Relaxed surfaces of Ca3Al2TiSi3O13F2 (Cc)

Miller indices refer to the conventional cell with roughly a = 6.5 Å, b = 8.6 Å, c = 21.0 Å, beta = 114.5°. A slab's termination, or an adsorbate's site, needn't be the most stable one. Unless it was free, the lattice is the bulk crystal's, which may come from another functional.

A (100) slab (16 Al, 24 Ca, 16 F, 104 O, 24 Si and 8 Ti atoms), relaxed in r2SCAN with the first 84 atoms held:
192
Lattice="8.5658 0 0 0 21.0128 0 0 0 26.1818" pbc="T T F"
O 1.829 5.06 10.994
O 6.834 8.644 11.04
O 6.737 15.567 10.994
O 1.731 19.15 11.04
O 6.784 1.644 11.067
O 1.782 12.15 11.067
Ca 2.858 0.336 11.64
F 0.564 0.38 11.607
Si 5.848 0.423 11.639
Al 8.558 2.122 11.607
Si 2.725 3.811 11.569
Ca 5.731 3.905 11.569
Ti 0.103 5.793 11.621
O 0.641 7.436 11.611
Ca 2.9 7.543 11.647
Al 0.05 9.147 11.642
Ca 5.708 10.842 11.64
Si 2.718 10.929 11.639
F 8.001 10.887 11.607
Al 0.007 12.628 11.607
Si 5.84 14.317 11.569
Ca 2.835 14.411 11.569
Ti 8.463 16.299 11.621
O 7.925 17.943 11.611
Ca 5.666 18.049 11.647
Al 8.516 19.653 11.642
F 7.986 3.837 11.662
Si 5.903 7.452 11.662
F 0.579 14.343 11.662
Si 2.663 17.959 11.662
O 1.774 2.62 12.159
O 6.807 6.203 12.237
O 1.782 9.72 12.233
O 6.792 13.126 12.159
O 1.759 16.709 12.237
O 6.783 20.226 12.233
O 3.716 4.399 12.736
O 4.85 14.906 12.736
O 4.807 0.965 12.776
O 4.885 8.069 12.773
O 3.759 11.471 12.776
O 3.681 18.575 12.773
O 8.057 1.916 13.406
O 8.002 9.001 13.43
O 0.509 12.422 13.406
O 0.564 19.507 13.43
O 0.611 5.446 13.486
O 7.955 15.952 13.486
O 6.112 3.713 13.941
O 2.454 14.219 13.941
O 2.501 0.296 14.015
O 2.552 7.296 13.988
O 6.065 10.803 14.015
O 6.014 17.803 13.988
Si 7.008 2.463 14.517
Ca 1.448 2.557 14.517
Si 1.558 12.97 14.517
Ca 7.118 13.063 14.517
Al 4.275 0.774 14.555
F 3.703 2.489 14.61
Ti 4.386 4.445 14.569
Si 1.62 6.104 14.609
O 4.924 6.089 14.559
Ca 7.183 6.195 14.595
Al 4.332 7.799 14.59
Ca 1.425 9.494 14.588
F 3.718 9.539 14.555
Si 7.001 9.581 14.587
Al 4.29 11.28 14.555
F 4.862 12.996 14.61
Ti 4.18 14.951 14.569
O 3.642 16.595 14.559
Si 6.946 16.611 14.609
Ca 1.383 16.701 14.595
Al 4.233 18.305 14.59
F 4.847 20.045 14.555
Ca 7.141 20.001 14.588
Si 1.565 20.088 14.587
O 6.057 1.272 15.107
O 2.509 11.778 15.107
O 2.524 4.855 15.185
O 6.065 8.372 15.18
O 6.042 15.362 15.185
O 2.501 18.878 15.18
O 7.992 4.376 7.612
O 0.574 14.882 7.612
O 0.676 0.862 7.7
O 0.632 7.949 7.707
O 7.89 11.368 7.7
O 7.934 18.455 7.707
O 6.073 6.369 8.049
O 2.492 16.876 8.049
O 2.483 3.008 8.135
O 6.083 13.514 8.135
O 2.521 10.032 8.154
O 6.045 20.539 8.154
F 4.822 1.742 8.319
F 3.671 5.213 8.322
F 3.744 12.248 8.319
F 4.895 15.72 8.322
Ca 1.252 5.443 8.406
O 4.946 8.818 8.351
Ca 7.338 9.132 8.435
Ca 7.314 15.95 8.406
O 3.619 19.325 8.351
Ca 1.227 19.639 8.435
Ca 7.285 1.687 8.535
Ca 1.28 12.194 8.535
Si 6.947 5.066 8.584
Si 1.619 15.572 8.584
Si 1.625 1.713 8.683
Ti 4.542 7.136 8.747
Si 1.618 8.75 8.682
Si 6.94 12.22 8.683
Ti 4.023 17.642 8.747
Si 6.948 19.257 8.682
Al 4.095 3.426 8.779
Al 4.166 10.415 8.832
Al 4.471 13.932 8.779
Al 4.399 20.922 8.832
O 5.832 3.946 9.084
O 2.734 14.453 9.084
O 2.724 0.594 9.25
O 2.687 7.556 9.202
O 5.842 11.101 9.25
O 5.878 18.063 9.202
O 0.583 2.247 9.846
O 7.874 5.661 9.83
O 7.983 12.753 9.846
O 0.692 16.167 9.83
O 0.651 9.383 9.854
O 7.915 19.89 9.854
O 3.78 3.221 10.5
O 4.9 6.805 10.528
O 3.72 10.268 10.542
O 4.786 13.727 10.5
O 3.666 17.312 10.528
O 4.846 20.775 10.542
O 8.006 3.157 15.638
O 0.56 13.663 15.638
O 0.592 6.747 15.684
O 8.044 10.188 15.671
O 7.974 17.254 15.684
O 0.522 20.694 15.671
O 3.723 0.576 16.339
O 3.651 7.736 16.349
O 4.842 11.082 16.339
O 4.914 18.243 16.349
O 4.981 4.136 16.385
O 3.585 14.642 16.385
O 1.596 2.245 16.916
O 6.97 12.752 16.916
O 7.055 5.883 17.036
O 1.544 9.409 17.034
O 1.511 16.389 17.036
O 7.022 19.916 17.034
Ti 8.484 3.085 17.407
Al 0.253 6.396 17.401
Al 8.391 9.934 17.377
Ti 0.081 13.591 17.407
Al 8.313 16.902 17.401
Al 0.175 20.44 17.377
Si 2.695 1.126 17.494
Si 5.871 11.633 17.494
Si 5.948 4.773 17.576
Si 2.646 8.258 17.551
Si 2.618 15.28 17.576
Si 5.919 18.764 17.551
Ca 5.533 8.121 17.691
Ca 3.032 18.627 17.691
Ca 5.541 0.87 17.781
Ca 3.062 4.431 17.812
O 0.68 4.639 17.814
F 7.998 8.131 17.825
Ca 3.024 11.376 17.781
Ca 5.504 14.937 17.812
O 7.886 15.145 17.814
F 0.567 18.638 17.825
F 8.016 1.055 17.969
O 6.754 10.337 18.021
F 0.55 11.562 17.969
O 1.812 20.843 18.021
O 6.78 3.414 18.099
O 1.798 6.969 18.1
O 1.786 13.921 18.099
O 6.768 17.476 18.1
O 3.622 1.968 18.496
O 4.935 5.518 18.549
O 3.626 9.091 18.521
O 4.943 12.474 18.496
O 3.631 16.024 18.549
O 4.94 19.598 18.521

A (010) slab (12 Al, 18 Ca, 12 F, 78 O, 18 Si and 6 Ti atoms), relaxed in r2SCAN with the first 54 atoms held:
144
Lattice="6.4826 0 0 -2.2546 19.1101 0 0 0 27.8537" pbc="T T F"
Ti 3.511 6.493 11.682
Al 2.136 9.552 11.736
Al 5.025 3.148 11.793
Al 0.656 12.703 11.778
Al -2.233 19.107 11.835
Ti -0.858 16.048 11.889
O 0.264 3.709 12.294
O 3.823 10.162 12.35
F 1.38 11.12 12.35
O -1.041 12.137 12.31
F 4.362 4.731 12.365
O 1.863 5.689 12.353
O 0.983 16.508 12.396
O -1.55 17.539 12.427
O 2.485 18.597 12.388
Ca 2.556 1.538 13.21
Ca -0.434 8.095 13.168
Ca 3.121 14.309 13.233
Si 1.047 4.669 13.343
Si 4.633 11.171 13.35
Si 1.731 17.574 13.405
O 3.901 7.122 13.544
O 1.797 8.844 13.517
O 0.32 0.764 13.568
O 4.732 2.489 13.567
O 0.951 13.386 13.559
O -1.124 15.121 13.614
O 0.004 5.566 14.24
O 2.079 3.831 14.294
O -0.807 10.319 14.286
O 3.605 12.044 14.286
O 2.773 16.677 14.31
O 0.67 18.4 14.337
Si 2.858 8.019 14.448
Si 5.76 1.616 14.503
Si -0.081 14.224 14.511
Ca 4.249 4.754 14.62
Ca 1.429 11.093 14.643
Ca -1.561 17.65 14.686
O -0.422 7.984 15.427
O 4.95 0.607 15.504
F 2.508 1.565 15.504
O 0.087 2.582 15.544
O 2.111 6.953 15.458
O 3.612 9.042 15.466
F 3.234 14.286 15.489
O 0.736 15.244 15.501
O -0.864 13.264 15.56
Ti 0.27 6.493 15.965
Al -1.106 9.552 16.019
Al 1.783 3.148 16.076
Al 3.897 12.703 16.061
Al 1.008 19.107 16.118
Ti 2.384 16.048 16.171
O 0.913 16.042 7.527
F 0.814 3.699 7.734
O -1.17 18.199 7.736
O 1.361 10.437 7.848
O 3.96 3.135 7.965
O 1.75 13.108 8.143
Ti 2.268 14.92 8.09
F 4.846 11.947 8.301
Al 0.328 17.527 8.302
O 3.278 16.637 8.412
Al 2.274 3.254 8.463
O 5.08 5.745 8.466
Ca 2.626 8.705 8.633
Ca -0.515 13.693 8.716
Si 4.342 4.471 8.936
Ca 5.77 1.736 8.967
Si 1.586 11.484 8.991
Si -1.988 17.52 8.961
O 3.857 14.214 9.125
O 1.655 1.802 9.181
O 0.793 7.442 9.273
O 4.877 8.86 9.342
O 1.103 18.897 9.256
O 2.757 4.657 9.497
O -0.691 16.743 9.727
O 1.664 15.146 9.832
Ca 0.485 5.386 9.982
O 0.433 12.076 10.037
O 3.871 18.586 10.018
O 5.306 3.748 10.078
Si -0.412 8.12 10.088
O 2.565 10.64 10.057
Si 2.63 0.992 10.218
Ca 4.863 10.878 10.254
Si 3.002 14.397 10.458
Ca 2.102 17.27 10.573
O 3.593 2.047 10.998
O 5.359 6.912 11.135
O 2.822 7.945 11.084
F 5.986 1.611 11.228
O 0.324 9.115 11.22
F -0.247 14.251 11.158
O 1.775 0.345 11.391
O 2.432 13.251 11.395
O 3.756 15.502 11.384
O 3.559 3.696 16.459
O 4.883 5.947 16.469
O 0.648 9.9 16.463
F 4.859 11.166 16.626
O -0.803 18.67 16.634
F 0.881 4.696 16.696
O 4.232 16.467 16.719
O 1.695 17.5 16.77
O 2.466 11.603 16.856
Ca 3.229 7.715 17.281
Si 4.13 4.842 17.396
Ca 5.99 1.323 17.599
Si 1.503 10.547 17.635
O 3.692 1.085 17.796
O 1.56 2.521 17.817
O 4.998 9.03 17.835
O 4.178 13.303 17.776
Si -1.539 17.675 17.765
Ca -0.642 14.941 17.871
O 2.791 5.591 18.022
O 0.437 7.188 18.127
O 1.63 14.212 18.357
O 3.75 18.415 18.512
O 2.23 9.342 18.597
O -0.334 16.997 18.58
O 4.984 4.659 18.729
O 0.528 11.357 18.672
Si 2.713 1.928 18.863
Si -0.861 7.965 18.893
Ca 4.642 11.291 18.887
Si 3.214 14.026 18.917
Ca 0.612 4.138 19.137
Ca 1.498 18.26 19.221
O 4.406 7.082 19.442
Al 1.147 12.809 19.391
O 3.953 15.3 19.388
F 5.973 2.392 19.552
Al 1.455 7.972 19.552
O 2.877 3.553 19.711
Ti 3.395 5.365 19.764
O 2.833 12.69 19.889
O 2.489 0.882 20.006
O -0.043 8.644 20.118
F -0.313 13.254 20.12
O 2.04 6.487 20.327

A (11-1) slab (12 Al, 18 Ca, 12 F, 78 O, 18 Si and 6 Ti atoms), relaxed in r2SCAN with the first 63 atoms held:
144
Lattice="5.3711 0 0 -1.3606 19.1945 0 0 0 30.1874" pbc="T T F"
Si 1.193 14.256 11.774
Ca 3.822 1.502 11.898
O 2.575 13.398 11.943
Ti 0.245 6.45 12.202
O 3.119 8.816 12.164
O 2.669 3.759 12.385
O 1.785 18.366 12.656
Ca 1.998 11.018 12.759
Si 3.168 17.518 12.861
O -0.937 18.537 12.945
F 0.214 4.594 13.122
O 0.896 15.154 13.112
F 1.963 1.402 13.239
Al 1.07 3.001 13.157
O -0.099 10.042 13.194
O 1.761 6.799 13.401
Si 3.016 7.862 13.488
Ca 4.144 14.173 13.556
O 4.367 6.942 13.688
O 4.85 2.266 13.929
O 3.076 16.496 14.148
Al 0.569 18.945 14.061
Ca 3.718 4.497 14.39
O 3.596 11.823 14.361
Si -0.408 10.93 14.533
O 0.91 11.89 14.64
O 2.66 8.766 14.794
O 0.51 17.299 14.812
O 1.709 3.402 14.877
Ti 1.356 15.793 14.899
F 2.414 14.015 14.999
O 3.437 0.267 15.089
Si 4.724 1.268 15.225
Ca 0.592 7.772 15.259
O 0.728 0.393 15.411
O -0.18 14.793 15.637
Al 2.358 12.357 15.721
O -0.525 9.95 15.843
O 0.001 5.16 16.013
Si 1.346 4.24 16.218
Ca 4.072 17.283 16.171
O 2.628 5.251 16.367
F 2.339 10.694 16.491
O 4.382 2.11 16.583
O 4.168 7.532 16.615
Al 3.284 9.111 16.575
O 2.062 16.085 16.708
O 3.796 12.815 16.839
Si -0.266 13.771 16.92
Ca 2.362 1.018 17.044
O 1.116 12.914 17.089
Ti 4.157 5.966 17.348
O 1.66 8.331 17.31
O 1.21 3.275 17.531
O 0.326 17.882 17.803
Ca 0.539 10.534 17.905
Si 1.709 17.034 18.008
O 2.975 18.053 18.091
Al 4.982 2.517 18.303
F 4.126 4.11 18.269
O 3.813 9.558 18.34
O -0.563 14.67 18.259
F 0.504 0.918 18.386
O 4.419 9.238 7.031
F 3.285 2.527 7.317
F 1.842 4.955 7.637
O 2.979 19.029 7.589
O 0.225 19.144 7.671
Ca 3.319 10.872 7.882
O 2.187 15.642 8.064
Al 2.371 3.47 8.311
Si -0.134 8.886 8.334
O 1.124 10.108 8.428
Ca 0.152 15.054 8.448
Si -1.091 18.681 8.407
Al 2.997 0.088 8.619
O 0.569 7.479 8.622
O 0.802 2.971 8.916
O -0.963 17.124 8.976
Ca -0.008 5.291 9.053
O -0.426 12.229 9.118
O 2.278 12.271 9.411
Si 0.922 11.389 9.52
O 4.194 9.277 9.607
Ti 2.686 16.324 9.594
O 3.307 4.045 9.689
O 1.761 17.877 9.708
O 0.122 0.433 9.841
F 3.807 14.49 9.782
O 2.561 1.34 9.91
Si 0.989 1.815 10.048
Ca 2.224 8.05 10.145
Al 3.772 12.855 10.547
O 1.189 15.289 10.496
O 1.484 5.631 10.823
O 0.847 10.55 10.882
Si 2.855 4.761 11.088
O 4.073 5.842 11.19
F 3.739 11.179 11.301
Ca 0.201 17.368 11.261
O 0.509 2.445 11.452
O 0.313 8.015 11.454
Al -0.623 9.598 11.489
O -0.119 13.297 11.623
O 3.451 16.552 11.567
O 0.32 6.248 18.383
Si 1.522 7.313 18.61
Ca 2.693 13.944 18.665
O 2.912 6.465 18.845
O 3.413 1.746 19.012
O 1.644 16.016 19.272
Al -0.859 18.379 19.271
Ca 2.266 4.02 19.545
Si 3.402 10.266 19.727
O 1.889 10.891 19.72
O 1.062 8.116 19.955
O 4.414 11.537 19.993
O 0.208 2.892 20.084
O -0.993 16.774 20.068
F 1.159 13.316 20.159
Ti -0.014 15.253 20.282
O 0.652 18.98 20.265
Si 3.3 0.808 20.366
O 3.329 19.134 20.594
O 0.782 5.31 20.816
Ca 4.377 6.888 20.824
O 3.904 14.051 20.755
O 3.51 9.131 20.881
Si -0.232 4.023 21.209
O 3.668 4.619 21.174
Ca 2.459 16.906 21.198
Al 1.304 11.754 21.262
Al 1.95 8.559 21.423
Si 4.104 12.56 21.393
O 3.026 1.707 21.663
Ca 0.832 1.386 21.826
O 0.791 15.632 21.755
F 1.073 9.89 22.037
O 2.788 12.013 22.062
O 2.436 7.085 22.205
O 0.027 12.329 22.26
O 0.526 3.612 22.592
Ti 1.359 5.629 22.598
O -0.008 6.452 23.039

A (111) slab (12 Al, 18 Ca, 12 F, 78 O, 18 Si and 6 Ti atoms), relaxed in r2SCAN with the first 53 atoms held:
144
Lattice="5.3711 0 0 1.5577 22.6381 0 0 0 28.1023" pbc="T T F"
Si 4.476 8.843 11.723
O 1.981 21.369 11.73
Ca 3.822 1.13 11.779
O 0.47 2.313 11.865
O 5.994 19.004 11.874
Ti 4.274 18.037 12.222
O 2.738 16.81 12.426
Si 2.805 4.376 12.509
O 1.36 10.919 12.452
Ca 3.458 11.986 12.509
O 1.344 14.502 12.596
O 1.46 5.289 12.744
O 3.428 19.417 12.83
F 1.963 0.432 12.929
O 4.034 14.476 12.864
Al 3.487 21.225 12.909
O 4.087 5.208 13.1
Si 2.652 15.317 13.103
O 2.669 2.919 13.239
Ca 2.051 7.957 13.26
O 4.119 9.054 13.298
Al 1.07 1.893 13.582
O 4.85 0.888 13.935
Si 1.051 11.1 14.049
O 4.981 17.474 13.967
Ca 1.62 18.785 14.033
O 4.995 21.217 14.06
F 5.585 3.327 14.275
Ti 5.616 5.399 14.299
O 5.055 11.974 14.302
O 5.628 7.127 14.358
O 2.286 21.183 14.404
O 2.369 11.907 14.581
Si 6.282 22.047 14.636
Ca 5.603 14.433 14.654
O 2.355 15.509 14.704
O 0.934 9.632 14.77
Al 4.743 8.552 15.041
O 1.709 1.468 15.296
O 3.119 7.523 15.341
Ca 3.718 2.665 15.36
O 1.761 5.165 15.526
Si 4.627 17.728 15.556
F 3.798 10 15.686
O 4.367 5.161 15.847
Al 3.817 11.831 15.756
O 3.244 18.577 15.759
F 3.873 13.636 15.867
Si 3.016 6.072 16.087
O 5.893 18.598 16.093
Ca 3.92 20.997 16.142
O 4.535 16.233 16.237
O 5.94 22.179 16.229
O 1.949 21.012 7.302
Ti 5.76 20.862 7.888
O 4.425 19.49 7.955
O 4.811 22.482 8.016
O 2.933 13.576 8.209
Ca 4.713 15.136 8.25
O 3.249 16.954 8.224
F 3.187 3.121 8.316
O 2.599 7.964 8.362
Ca 3.465 11.354 8.721
O 5.726 17.259 8.698
Si 4.335 18.02 8.724
Al 3.396 1.363 8.779
O 5.184 8.104 8.832
O 5.484 11.817 8.989
O 3.914 5.728 9.078
Si 3.827 7.348 9.155
Al 2.56 4.55 9.402
Ca 3.164 20.893 9.437
O 0.986 3.68 9.626
O 6.297 20.456 9.64
O 4.885 1.455 9.664
Ti 1.393 8.342 9.744
Si 2.459 13.877 9.713
F 1.555 6.034 9.776
O 1.757 9.98 9.944
O 1.049 14.705 9.911
O 2.17 1.35 10.041
Ca 1.946 16.934 10.096
Si 0.813 2.202 10.277
O 3.683 14.812 10.331
O 3.802 18.473 10.29
O 2.358 12.461 10.536
Al 6.131 11.424 10.56
O 3.408 7.79 10.847
O 3.229 4.101 10.981
Ca 5.25 5.289 10.995
O 4.519 10.278 11.032
Si 6.056 20.522 11.256
F 5.221 12.809 11.41
Al 5.238 14.637 11.369
O 4.683 21.405 11.431
O 5.861 7.94 11.522
F 5.358 16.443 11.5
Ti 2.855 15.333 16.485
O 1.339 14.026 16.721
O 5.301 8.172 16.818
Si 1.241 1.497 16.86
Ca 1.949 9.365 16.855
O 5.201 11.76 17.036
O 5.224 2.356 17.081
O 1.937 16.606 17.186
F 2.045 20.249 17.184
O 2.537 11.705 17.3
Al 1.96 18.416 17.261
Si 1.157 12.605 17.5
O 1.238 0.078 17.597
Ca 0.571 5.142 17.6
O 2.614 6.281 17.64
O 2.287 2.536 17.768
Al 6.557 21.615 17.99
O 4.923 20.666 18.145
Si 4.976 8.184 18.408
O 3.398 18.414 18.461
F 4.067 0.455 18.638
O 3.441 14.771 18.565
O 3.612 9.026 18.735
Ca 6.01 15.555 18.727
O 6.084 18.37 18.727
O 4.31 4.175 18.844
Ti 4.47 2.375 18.906
O 4.832 6.675 18.991
Ca 4.014 12.458 18.955
O 6.218 12.994 19.042
Si 4.724 19.233 18.951
O 0.92 8.904 19.055
Al 3.316 5.653 19.158
Si 1.954 2.95 19.419
O 1.878 4.548 19.516
O 1.846 21.155 19.604
O 0.61 2.172 19.845
Ca 3.843 21.924 19.783
Al 2.386 8.657 19.936
Si 3.402 15.768 19.871
O 3.137 2.207 20.208
F 2.603 6.945 20.299
O 2.078 16.447 20.286
Ca 2.124 19.002 20.38
O 4.382 19.688 20.473
O 4.764 15.78 20.59
F 2.574 9.578 21.292
